Relaxed structures: R32 Ni3S2(01-12) on P3121 BaZnO2(10-12)

3 cells of Ni3S2(01-12) on 1 of BaZnO2(10-12), with [2-1-10] along [1-210]; the film is strained by +3.6% and +0.9% in the plane and −1.9% along its normal. The learned potential PET-MAD placed the film on the substrate, for up to three pairs of terminations. DFT then relaxed up to 6 Å on each side of the interface, with the rest of the substrate held and the rest of the film rigid, and the same atoms of each slab alone.

The interface (21 Ba, 45 Ni, 42 O, 30 S and 21 Zn atoms), relaxed in r2SCAN+rVV10:
159
Lattice="5.8628 0 0 0 12.1664 0 0 0 46.08" pbc="T T F"
O 1.298 6.515 6.692
O 5.608 2.209 6.775
Zn 1.014 1.015 7.023
Ba 3.71 7.023 7.051
O 2.315 11.988 7.253
Ba 0.828 4.258 7.858
Zn 3.113 10.528 8.023
Zn 1.133 7.358 8.403
O 2.445 8.848 8.453
Ba 3.996 1.588 8.68
O 1.488 1.796 9.244
O 2.465 5.946 9.297
O 5.354 6.98 9.284
O 4.269 11.132 9.432
O 5.046 3.824 9.906
Ba 0.951 11.467 9.898
Zn 4.153 5.499 10.031
Zn 0.528 2.562 10.682
Ba 3.874 8.578 10.696
O 5.128 1.153 11.432
Zn 4.127 11.691 11.401
Ba 1.04 5.914 11.55
O 4.277 5.967 11.991
O 5.354 10.25 12.121
O 2.423 11.212 12.089
O 1.328 3.33 12.24
Ba 3.945 3.379 12.606
O 2.112 8.063 12.687
Zn 1.215 9.754 12.798
Ba 0.904 0.684 13.504
Zn 3.432 6.767 13.504
Zn 1.215 3.78 14.209
O 2.112 5.471 14.32
Ba 3.945 10.154 14.401
O 1.328 10.203 14.767
O 2.423 2.321 14.918
O 5.354 3.284 14.886
O 4.259 7.568 15.037
Ba 1.014 7.617 15.403
O 5.044 0.134 15.484
Zn 4.147 1.825 15.595
Ba 3.836 4.921 16.3
Zn 0.501 11.005 16.3
Zn 4.147 8.017 17.005
O 5.044 9.708 17.116
Ba 1.014 2.226 17.198
O 4.259 2.275 17.563
O 5.354 6.559 17.714
O 2.423 7.522 17.683
O 1.328 11.806 17.834
Ba 3.945 11.855 18.199
O 2.112 4.372 18.28
Zn 1.215 6.063 18.392
Zn 3.432 3.076 19.097
Ba 0.904 9.159 19.097
Zn 1.215 0.089 19.802
O 2.112 1.78 19.913
Ba 3.945 6.463 19.994
O 1.328 6.512 20.36
O 2.453 10.811 20.521
O 5.394 11.608 20.478
O 4.252 3.922 20.594
Ba 1.081 3.934 21.041
O 5.06 8.561 21.196
Zn 4.097 10.202 21.25
Ba 3.853 1.158 21.768
Zn 0.578 7.28 21.953
Zn 4.279 4.22 22.587
O 5.232 5.887 22.77
Ba 0.919 10.778 22.77
O 5.514 2.627 22.957
O 4.187 10.607 23.292
O 2.594 3.769 23.363
O 1.43 8.18 23.446
Ba 3.997 8.008 23.825
O 2.453 0.774 23.906
Zn 1.266 2.283 23.946
Zn 3.151 11.325 24.739
Ba 1.089 5.465 24.816
Zn 0.943 8.774 25.342
Ba 4.074 2.374 25.37
O 1.573 10.51 25.413
O 0.589 3.126 25.548
O 5.538 7.453 25.745
Ni 1.052 11.363 27.133
Ni 0.894 3.228 27.365
Ni 0.553 7.445 27.426
S 0.219 1.143 27.774
S 3.157 11.599 27.802
S 0.138 5.307 27.921
S 2.908 7.509 27.859
S 3.016 3.414 28.027
S 0.109 9.527 27.974
Ni 3.836 5.441 28.49
Ni 3.836 9.494 28.458
Ni 3.986 1.37 28.566
Ni 1.674 0.335 29.259
Ni 1.589 8.513 29.31
Ni 1.605 4.428 29.354
Ni 3.836 7.484 29.943
Ni 3.856 3.413 30.046
Ni 3.876 11.501 29.971
S 3.1 9.519 30.649
S 3.106 1.367 30.666
S 0.148 3.448 30.728
S 3.107 5.477 30.674
S 0.15 7.521 30.715
S 0.178 11.58 30.702
Ni 0.939 1.441 31.355
Ni 0.93 5.523 31.386
Ni 0.936 9.571 31.386
Ni 4.577 0.423 32.081
Ni 4.574 4.501 32.092
Ni 4.567 8.546 32.064
Ni 0.928 3.473 32.808
Ni 0.928 7.529 32.808
Ni 0.928 11.584 32.808
S 0.173 1.456 33.482
S 3.107 3.527 33.501
S 0.173 5.512 33.482
S 3.107 7.583 33.501
S 0.173 9.567 33.482
S 3.107 11.638 33.501
Ni 3.85 1.505 34.174
Ni 3.85 5.561 34.174
Ni 3.85 9.616 34.174
Ni 1.643 0.488 34.894
Ni 1.643 4.544 34.894
Ni 1.643 8.599 34.894
Ni 3.859 3.541 35.617
Ni 3.859 7.597 35.617
Ni 3.859 11.652 35.617
S 3.096 1.527 36.262
S 0.151 3.611 36.291
S 3.096 5.582 36.262
S 0.151 7.666 36.291
S 3.096 9.638 36.262
S 0.151 11.722 36.291
Ni 0.895 1.563 36.985
Ni 0.895 5.618 36.985
Ni 0.895 9.674 36.985
Ni 4.502 0.63 37.742
Ni 4.502 4.686 37.742
Ni 4.502 8.741 37.742
Ni 0.864 3.572 38.43
Ni 0.864 7.628 38.43
Ni 0.864 11.683 38.43
S 0.281 1.45 39.167
S 0.281 5.506 39.167
S 0.281 9.561 39.167
Ni 2.352 1.855 39.323
Ni 4.575 2.697 39.276
S 2.953 3.914 39.264
Ni 2.352 5.911 39.323
Ni 4.575 6.752 39.276
S 2.953 7.969 39.264
Ni 2.352 9.966 39.323
Ni 4.575 10.808 39.276
S 2.953 12.025 39.264

The slab of P3121 BaZnO2(10-12) alone (21 Ba, 42 O and 21 Zn atoms), relaxed in r2SCAN+rVV10:
84
Lattice="5.8628 0 0 0 12.1664 0 0 0 33.6" pbc="T T F"
O 1.298 6.515 7.212
O 5.608 2.209 7.295
Zn 1.014 1.015 7.543
Ba 3.71 7.023 7.571
O 2.315 11.988 7.773
Ba 0.828 4.258 8.377
Zn 3.113 10.528 8.543
Zn 1.133 7.358 8.923
O 2.445 8.848 8.973
Ba 3.996 1.588 9.2
O 1.488 1.796 9.764
O 2.465 5.946 9.817
O 5.354 6.98 9.804
O 4.269 11.132 9.952
O 5.046 3.824 10.426
Ba 0.951 11.467 10.418
Zn 4.153 5.499 10.551
Zn 0.528 2.562 11.202
Ba 3.874 8.578 11.216
Zn 4.127 11.691 11.921
O 5.128 1.153 11.952
Ba 1.04 5.914 12.07
O 4.277 5.967 12.511
O 5.354 10.25 12.641
O 2.423 11.212 12.609
O 1.328 3.33 12.76
Ba 3.945 3.379 13.126
O 2.112 8.063 13.207
Zn 1.215 9.754 13.318
Ba 0.904 0.684 14.023
Zn 3.432 6.767 14.023
Zn 1.215 3.78 14.729
O 2.112 5.471 14.84
Ba 3.945 10.154 14.921
O 1.328 10.203 15.287
O 2.423 2.321 15.437
O 5.354 3.284 15.406
O 4.259 7.568 15.557
Ba 1.014 7.617 15.923
O 5.044 0.134 16.004
Zn 4.147 1.825 16.115
Ba 3.836 4.921 16.82
Zn 0.501 11.005 16.82
Zn 4.147 8.017 17.525
O 5.044 9.708 17.636
Ba 1.014 2.226 17.717
O 4.259 2.275 18.083
O 5.354 6.559 18.234
O 2.423 7.522 18.202
O 1.328 11.806 18.353
Ba 3.945 11.855 18.719
O 2.112 4.372 18.8
Zn 1.215 6.063 18.911
Zn 3.432 3.076 19.616
Ba 0.904 9.159 19.616
Zn 1.215 0.089 20.322
O 2.112 1.78 20.433
Ba 3.945 6.463 20.514
O 1.328 6.512 20.88
O 2.43 10.801 21.035
O 5.38 11.678 20.976
O 4.245 3.907 21.146
Ba 1.087 3.935 21.613
O 5.092 8.634 21.691
Zn 4.124 10.274 21.711
Ba 3.881 1.212 22.379
Zn 0.553 7.277 22.454
Zn 4.243 4.298 23.116
Ba 0.967 10.575 23.218
O 5.16 5.969 23.314
O 5.478 2.736 23.627
O 4.268 10.852 23.677
O 1.487 8.141 23.864
O 2.576 3.959 23.993
Ba 4.015 8.256 24.421
O 2.557 1.052 24.689
Zn 1.238 2.526 24.71
Zn 3.151 11.508 25.108
Ba 0.943 5.665 25.333
O 2.374 10.055 25.912
Ba 4.093 2.793 26.012
Zn 1.041 8.908 26.129
O 0.579 3.352 26.314
O 5.633 7.719 26.357

The strained slab of R32 Ni3S2(01-12) alone (45 Ni and 30 S atoms), relaxed in r2SCAN+rVV10:
75
Lattice="5.8628 0 0 0 12.1664 0 0 0 25.6" pbc="T T F"
S 5.778 0.733 7.032
S 5.779 4.788 7.031
S 5.778 8.843 7.032
S 2.869 3.348 7.311
S 2.868 7.403 7.312
S 2.867 11.459 7.312
Ni 3.789 1.299 7.812
Ni 3.79 5.354 7.812
Ni 3.79 9.41 7.812
Ni 0.192 2.663 7.971
Ni 0.193 6.718 7.971
Ni 0.193 10.774 7.971
Ni 1.573 0.47 8.589
Ni 1.573 4.525 8.589
Ni 1.573 8.581 8.589
Ni 3.823 3.387 9.278
Ni 3.824 7.443 9.278
Ni 3.824 11.498 9.278
S 3.059 1.382 10.015
S 0.141 3.475 10.046
S 3.059 5.437 10.015
S 0.141 7.531 10.045
S 3.059 9.493 10.015
S 0.141 11.586 10.045
Ni 0.889 1.475 10.694
Ni 0.89 5.53 10.694
Ni 0.89 9.586 10.694
Ni 4.531 0.424 11.396
Ni 4.532 4.48 11.396
Ni 4.532 8.535 11.396
Ni 0.902 3.471 12.138
Ni 0.902 7.527 12.138
Ni 0.902 11.582 12.138
S 0.147 1.454 12.812
S 3.081 3.525 12.831
S 0.147 5.51 12.812
S 3.081 7.581 12.831
S 0.147 9.565 12.812
S 3.081 11.636 12.831
Ni 3.824 1.503 13.504
Ni 3.824 5.559 13.504
Ni 3.824 9.614 13.504
Ni 1.617 0.486 14.224
Ni 1.617 4.542 14.224
Ni 1.617 8.597 14.224
Ni 3.833 3.539 14.947
Ni 3.833 7.595 14.947
Ni 3.833 11.65 14.947
S 3.07 1.525 15.592
S 0.125 3.609 15.62
S 3.07 5.58 15.592
S 0.125 7.665 15.62
S 3.07 9.636 15.592
S 0.125 11.72 15.62
Ni 0.869 1.561 16.314
Ni 0.869 5.616 16.314
Ni 0.869 9.672 16.314
Ni 4.475 0.628 17.072
Ni 4.475 4.684 17.072
Ni 4.475 8.739 17.072
Ni 0.837 3.57 17.759
Ni 0.837 7.626 17.759
Ni 0.837 11.681 17.759
S 0.255 1.448 18.497
S 0.255 5.504 18.497
S 0.255 9.559 18.497
Ni 4.549 2.695 18.606
S 2.927 3.912 18.594
Ni 4.549 6.751 18.606
S 2.927 7.967 18.594
Ni 4.549 10.806 18.606
S 2.927 12.023 18.594
Ni 2.326 1.853 18.653
Ni 2.326 5.909 18.653
Ni 2.326 9.964 18.653

The interface (21 Ba, 45 Ni, 42 O, 30 S and 21 Zn atoms), relaxed in r2SCAN+rVV10:
159
Lattice="5.8628 0 0 0 12.1664 0 0 0 46.08" pbc="T T F"
O 1.298 6.515 6.534
O 5.608 2.209 6.617
Zn 1.014 1.015 6.865
Ba 3.71 7.023 6.892
O 2.315 11.988 7.095
Ba 0.828 4.258 7.699
Zn 3.113 10.528 7.865
Zn 1.133 7.358 8.245
O 2.445 8.848 8.295
Ba 3.996 1.588 8.522
O 1.488 1.796 9.086
O 2.465 5.946 9.139
O 5.354 6.98 9.126
O 4.269 11.132 9.274
O 5.046 3.824 9.748
Ba 0.951 11.467 9.74
Zn 4.153 5.499 9.873
Zn 0.528 2.562 10.524
Ba 3.874 8.578 10.538
Zn 4.127 11.691 11.243
O 5.128 1.153 11.274
Ba 1.04 5.914 11.391
O 4.277 5.967 11.833
O 2.423 11.212 11.931
O 5.354 10.25 11.963
O 1.328 3.33 12.082
Ba 3.945 3.379 12.448
O 2.112 8.063 12.529
Zn 1.215 9.754 12.64
Ba 0.904 0.684 13.345
Zn 3.432 6.767 13.345
Zn 1.215 3.78 14.05
O 2.112 5.471 14.162
Ba 3.945 10.154 14.243
O 1.328 10.203 14.609
O 5.354 3.284 14.728
O 2.423 2.321 14.759
O 4.259 7.568 14.879
Ba 1.014 7.617 15.245
O 5.044 0.134 15.326
Zn 4.147 1.825 15.437
Ba 3.836 4.921 16.142
Zn 0.501 11.005 16.142
Zn 4.147 8.017 16.847
Ba 1.014 2.226 17.039
O 5.044 9.708 16.958
O 4.259 2.275 17.405
O 2.423 7.522 17.524
O 5.354 6.559 17.556
O 1.328 11.806 17.675
Ba 3.945 11.855 18.041
O 2.112 4.372 18.122
Zn 1.215 6.063 18.233
Zn 3.432 3.076 18.938
Ba 0.904 9.159 18.938
Zn 1.215 0.089 19.643
O 2.112 1.78 19.755
Ba 3.945 6.463 19.836
O 1.328 6.512 20.202
O 5.387 11.667 20.309
O 4.26 3.923 20.415
O 2.457 10.812 20.363
Ba 1.036 3.912 20.828
O 5.05 8.579 21
Zn 4.148 10.264 21.095
Ba 3.842 1.145 21.661
Zn 0.521 7.29 21.756
Zn 4.182 4.252 22.376
O 5.075 5.952 22.553
Ba 1.026 10.826 22.71
O 5.448 2.721 22.84
O 4.21 10.698 23.089
O 2.509 3.765 23.151
O 1.39 8.047 23.306
Ba 3.973 8.157 23.641
Zn 1.196 2.204 23.743
O 2.427 0.755 23.807
Ba 0.883 5.349 24.467
Zn 3.457 11.411 24.818
O 1.826 10.343 25.148
Ba 3.931 2.482 25.222
Zn 1.091 8.617 25.183
O 0.585 3.055 25.385
O 5.437 7.54 25.697
Ni 0.673 10.676 26.643
Ni 0.874 6.995 26.974
Ni 0.936 2.646 27.108
Ni 4.308 11.679 27.285
Ni 4.458 7.635 27.384
Ni 4.746 3.596 27.926
S 5.115 9.732 27.902
S 5.205 1.383 28.014
S 5.295 5.626 28.027
S 2.234 11.512 28.015
S 2.54 3.557 28.122
S 2.457 7.595 28.12
Ni 1.559 5.462 28.731
Ni 1.48 9.496 28.712
Ni 1.411 1.238 28.853
Ni 3.695 10.52 29.442
Ni 3.665 2.246 29.513
Ni 3.784 6.476 29.466
Ni 1.469 3.378 30.119
Ni 1.538 7.467 30.186
Ni 1.505 11.464 30.234
S 2.254 1.295 30.907
S 5.18 3.295 30.883
S 2.276 5.409 30.854
S 5.229 7.395 30.892
S 2.269 9.463 30.863
S 5.189 11.418 30.868
Ni 4.439 5.329 31.545
Ni 4.433 9.391 31.54
Ni 4.436 1.255 31.577
Ni 0.793 2.281 32.271
Ni 0.793 6.337 32.271
Ni 0.793 10.392 32.271
Ni 4.439 3.313 32.988
Ni 4.439 7.368 32.988
Ni 4.439 11.424 32.988
S 5.194 1.274 33.662
S 2.26 3.259 33.681
S 5.194 5.33 33.662
S 2.26 7.314 33.681
S 5.194 9.385 33.662
S 2.26 11.37 33.681
Ni 1.518 1.225 34.354
Ni 1.518 5.281 34.354
Ni 1.518 9.336 34.354
Ni 3.73 2.212 35.089
Ni 3.73 6.267 35.089
Ni 3.73 10.323 35.089
Ni 1.504 3.258 35.778
Ni 1.504 7.313 35.778
Ni 1.504 11.369 35.778
S 2.257 1.21 36.441
S 2.257 5.265 36.441
S 2.257 9.32 36.441
S 5.181 3.136 36.503
S 5.181 7.192 36.503
S 5.181 11.247 36.503
Ni 4.441 1.068 37.201
Ni 4.441 5.123 37.201
Ni 4.441 9.179 37.201
Ni 0.792 2.186 37.853
Ni 0.792 6.241 37.853
Ni 0.792 10.296 37.853
Ni 4.421 3.047 38.703
Ni 4.421 7.103 38.703
Ni 4.421 11.158 38.703
S 5.304 1.027 39.219
S 5.304 5.082 39.219
S 5.304 9.138 39.219
S 2.328 2.748 39.429
S 2.328 6.803 39.429
S 2.328 10.858 39.429
Ni 1.571 0.667 39.555
Ni 1.571 4.722 39.555
Ni 1.571 8.778 39.555

The strained slab of R32 Ni3S2(01-12) alone (45 Ni and 30 S atoms), relaxed in r2SCAN+rVV10:
75
Lattice="5.8628 0 0 0 12.1664 0 0 0 25.6" pbc="T T F"
S 5.61 1.26 6.744
S 5.61 5.316 6.743
S 5.61 9.371 6.744
S 2.363 3.157 7.324
S 2.361 7.213 7.325
S 2.362 11.268 7.324
Ni 0.177 3.248 7.469
Ni 0.175 7.303 7.47
Ni 0.176 11.359 7.469
Ni 3.97 0.377 7.63
Ni 3.971 4.433 7.63
Ni 3.97 8.489 7.629
Ni 1.594 1.208 8.001
Ni 1.595 5.263 8.001
Ni 1.594 9.319 8.002
Ni 3.707 2.379 8.923
Ni 3.708 6.435 8.923
Ni 3.707 10.49 8.923
Ni 1.464 3.294 9.595
Ni 1.464 7.349 9.594
Ni 1.464 11.405 9.595
S 2.239 1.263 10.237
S 2.239 5.318 10.237
S 2.239 9.374 10.237
S 5.183 3.252 10.265
S 5.183 7.307 10.265
S 5.183 11.363 10.265
Ni 4.399 1.197 10.941
Ni 4.399 5.253 10.941
Ni 4.399 9.308 10.941
Ni 0.768 2.199 11.661
Ni 0.768 6.255 11.661
Ni 0.768 10.31 11.661
Ni 4.414 3.23 12.379
Ni 4.414 7.286 12.379
Ni 4.414 11.341 12.379
S 5.17 1.192 13.053
S 2.236 3.177 13.072
S 5.17 5.248 13.053
S 2.236 7.232 13.072
S 5.17 9.303 13.053
S 2.236 11.288 13.072
Ni 1.493 1.143 13.745
Ni 1.493 5.199 13.745
Ni 1.493 9.254 13.745
Ni 3.706 2.13 14.48
Ni 3.706 6.185 14.48
Ni 3.706 10.24 14.48
Ni 1.48 3.176 15.169
Ni 1.48 7.231 15.169
Ni 1.48 11.287 15.169
S 2.233 1.127 15.831
S 2.233 5.183 15.831
S 2.233 9.238 15.831
S 5.157 3.054 15.894
S 5.157 7.11 15.894
S 5.157 11.165 15.894
Ni 4.416 0.986 16.591
Ni 4.416 5.041 16.591
Ni 4.416 9.097 16.591
Ni 0.767 2.103 17.244
Ni 0.767 6.159 17.244
Ni 0.767 10.214 17.244
Ni 4.397 2.965 18.094
Ni 4.397 7.021 18.094
Ni 4.397 11.076 18.094
S 5.279 0.945 18.61
S 5.279 5 18.61
S 5.279 9.056 18.61
S 2.303 2.666 18.82
S 2.303 6.721 18.82
S 2.303 10.776 18.82
Ni 1.546 0.585 18.946
Ni 1.546 4.64 18.946
Ni 1.546 8.696 18.946

The interface (21 Ba, 45 Ni, 42 O, 30 S and 21 Zn atoms), relaxed in r2SCAN+rVV10:
159
Lattice="5.8628 0 0 0 12.1664 0 0 0 48" pbc="T T F"
O 1.298 6.515 7.07
O 5.608 2.209 7.153
Zn 1.014 1.015 7.401
Ba 3.71 7.023 7.428
O 2.315 11.988 7.63
Ba 0.828 4.258 8.235
Zn 3.113 10.528 8.401
Zn 1.133 7.358 8.78
O 2.445 8.848 8.831
Ba 3.996 1.588 9.058
O 1.488 1.796 9.622
O 2.465 5.946 9.675
O 5.354 6.98 9.662
O 4.269 11.132 9.81
O 5.046 3.824 10.284
Ba 0.951 11.467 10.275
Zn 4.153 5.499 10.409
Zn 0.528 2.562 11.059
Ba 3.874 8.578 11.073
O 5.128 1.153 11.81
Zn 4.127 11.691 11.778
Ba 1.04 5.914 11.927
O 4.277 5.967 12.368
O 5.354 10.25 12.499
O 2.423 11.212 12.467
O 1.328 3.33 12.618
Ba 3.945 3.379 12.984
O 2.112 8.063 13.065
Zn 1.215 9.754 13.176
Ba 0.904 0.684 13.881
Zn 3.432 6.767 13.881
Zn 1.215 3.78 14.586
O 2.112 5.471 14.697
Ba 3.945 10.154 14.778
O 1.328 10.203 15.144
O 2.423 2.321 15.295
O 5.354 3.284 15.264
O 4.259 7.568 15.415
Ba 1.014 7.617 15.78
O 5.044 0.134 15.861
Zn 4.147 1.825 15.973
Ba 3.836 4.921 16.678
Zn 0.501 11.005 16.678
Zn 4.147 8.017 17.383
O 5.044 9.708 17.494
Ba 1.014 2.226 17.575
O 4.259 2.275 17.941
O 5.354 6.559 18.092
O 2.423 7.522 18.06
O 1.328 11.806 18.211
Ba 3.945 11.855 18.577
O 2.112 4.372 18.658
Zn 1.215 6.063 18.769
Zn 3.432 3.076 19.474
Ba 0.904 9.159 19.474
Zn 1.215 0.089 20.179
O 2.112 1.78 20.291
Ba 3.945 6.463 20.372
O 1.328 6.512 20.737
O 2.428 10.783 20.864
O 5.38 11.616 20.852
O 4.283 3.906 20.954
Ba 1.083 3.927 21.394
O 5.061 8.583 21.593
Zn 4.068 10.227 21.619
Ba 3.915 1.195 22.126
Zn 0.555 7.253 22.336
Zn 4.242 4.264 22.919
O 5.11 5.957 23.102
Ba 0.852 10.651 23.169
O 5.594 2.813 23.429
O 2.56 3.857 23.67
O 4.074 10.582 23.658
O 2.228 0.649 23.909
O 1.3 7.991 23.983
Ba 3.899 8.019 24.126
Zn 1.486 2.329 24.327
Zn 3.024 11.444 25.052
Ba 0.848 5.328 25.188
Ba 4.562 2.463 25.674
O 1.45 10.45 25.806
Zn 1.042 8.629 25.951
O 1.054 2.856 26.175
O 0.436 7.19 26.992
S 3.009 0.55 27.139
S 3.273 4.895 27.116
S 3.42 8.717 27.131
Ni 2.46 10.649 27.522
Ni 2.244 2.811 27.624
Ni 2.383 6.82 27.647
Ni 4.791 7.586 28.316
Ni 4.381 11.89 28.544
Ni 4.362 3.875 28.62
Ni 2.064 0.635 29.081
Ni 2.146 4.804 29.102
Ni 2.353 8.749 29.108
S 2.92 2.643 29.733
S 0.009 0.599 29.772
S 0.085 4.673 29.779
S 3.062 6.758 29.796
S 0.127 8.689 29.78
S 2.962 10.746 29.758
Ni 5.114 2.579 30.455
Ni 5.214 6.635 30.481
Ni 5.142 10.674 30.451
Ni 1.504 3.604 31.156
Ni 1.554 7.686 31.168
Ni 1.495 11.703 31.172
Ni 5.157 0.565 31.883
Ni 5.172 4.619 31.892
Ni 5.191 8.674 31.888
S 2.995 0.496 32.58
S 0.068 2.584 32.561
S 2.995 4.552 32.58
S 0.08 6.64 32.583
S 2.995 8.607 32.58
S 0.065 10.689 32.568
Ni 2.252 2.518 33.253
Ni 2.252 6.574 33.253
Ni 2.252 10.629 33.253
Ni 4.459 3.535 33.973
Ni 4.459 7.59 33.973
Ni 4.459 11.646 33.973
Ni 2.243 0.511 34.691
Ni 2.243 4.566 34.691
Ni 2.243 8.622 34.691
S 0.064 0.457 35.384
S 2.998 2.528 35.365
S 0.064 4.512 35.384
S 2.998 6.583 35.365
S 0.064 8.568 35.384
S 2.998 10.639 35.365
Ni 5.181 2.455 36.067
Ni 5.181 6.51 36.067
Ni 5.181 10.566 36.067
Ni 1.518 3.488 36.781
Ni 1.518 7.544 36.781
Ni 1.518 11.599 36.781
Ni 5.156 0.432 37.498
Ni 5.156 4.488 37.498
Ni 5.156 8.543 37.498
S 2.98 0.386 38.163
S 0.085 2.421 38.159
S 2.98 4.441 38.163
S 0.085 6.476 38.159
S 2.98 8.497 38.163
S 0.085 10.532 38.159
Ni 2.141 2.409 38.881
Ni 2.141 6.464 38.881
Ni 2.141 10.52 38.881
Ni 4.423 3.174 39.388
Ni 4.423 7.229 39.388
Ni 4.423 11.285 39.388
Ni 2.62 0.458 40.282
Ni 2.62 4.514 40.282
Ni 2.62 8.569 40.282
S 3.047 2.482 40.933
S 3.047 6.538 40.933
S 3.047 10.593 40.933

The strained slab of R32 Ni3S2(01-12) alone (45 Ni and 30 S atoms), relaxed in r2SCAN+rVV10:
75
Lattice="5.8628 0 0 0 12.1664 0 0 0 28" pbc="T T F"
S 3.107 0.497 7.062
S 3.107 4.552 7.062
S 3.107 8.608 7.062
Ni 2.608 2.52 7.673
Ni 2.608 6.575 7.673
Ni 2.608 10.63 7.673
Ni 4.46 3.78 8.565
Ni 4.46 7.835 8.565
Ni 4.46 11.891 8.565
Ni 2.194 0.558 9.1
Ni 2.194 4.614 9.1
Ni 2.194 8.669 9.1
S 0.091 0.56 9.799
S 2.972 2.575 9.815
S 0.091 4.616 9.799
S 2.972 6.631 9.815
S 0.091 8.671 9.799
S 2.972 10.686 9.815
Ni 5.158 2.539 10.496
Ni 5.158 6.595 10.496
Ni 5.158 10.65 10.496
Ni 1.525 3.55 11.196
Ni 1.525 7.606 11.196
Ni 1.525 11.661 11.196
Ni 5.183 0.523 11.918
Ni 5.183 4.578 11.918
Ni 5.183 8.634 11.918
S 3.007 0.437 12.606
S 0.087 2.534 12.602
S 3.007 4.493 12.606
S 0.087 6.59 12.602
S 3.007 8.548 12.606
S 0.087 10.645 12.602
Ni 2.265 2.459 13.279
Ni 2.265 6.515 13.279
Ni 2.265 10.57 13.279
Ni 4.471 3.476 13.999
Ni 4.471 7.532 13.999
Ni 4.471 11.587 13.999
Ni 2.255 0.452 14.717
Ni 2.255 4.507 14.717
Ni 2.255 8.563 14.717
S 0.076 0.398 15.409
S 3.01 2.469 15.391
S 0.076 4.454 15.409
S 3.01 6.525 15.391
S 0.076 8.509 15.409
S 3.01 10.58 15.391
Ni 5.193 2.396 16.093
Ni 5.193 6.452 16.093
Ni 5.193 10.507 16.093
Ni 1.53 3.429 16.807
Ni 1.53 7.485 16.807
Ni 1.53 11.54 16.807
Ni 5.168 0.374 17.524
Ni 5.168 4.429 17.524
Ni 5.168 8.485 17.524
S 2.992 0.327 18.189
S 0.097 2.362 18.185
S 2.992 4.382 18.189
S 0.097 6.417 18.185
S 2.992 8.438 18.189
S 0.097 10.473 18.185
Ni 2.154 2.35 18.907
Ni 2.154 6.405 18.907
Ni 2.154 10.461 18.907
Ni 4.435 3.115 19.414
Ni 4.435 7.17 19.414
Ni 4.435 11.226 19.414
Ni 2.632 0.4 20.307
Ni 2.632 4.455 20.307
Ni 2.632 8.51 20.307
S 3.059 2.424 20.959
S 3.059 6.479 20.959
S 3.059 10.535 20.959
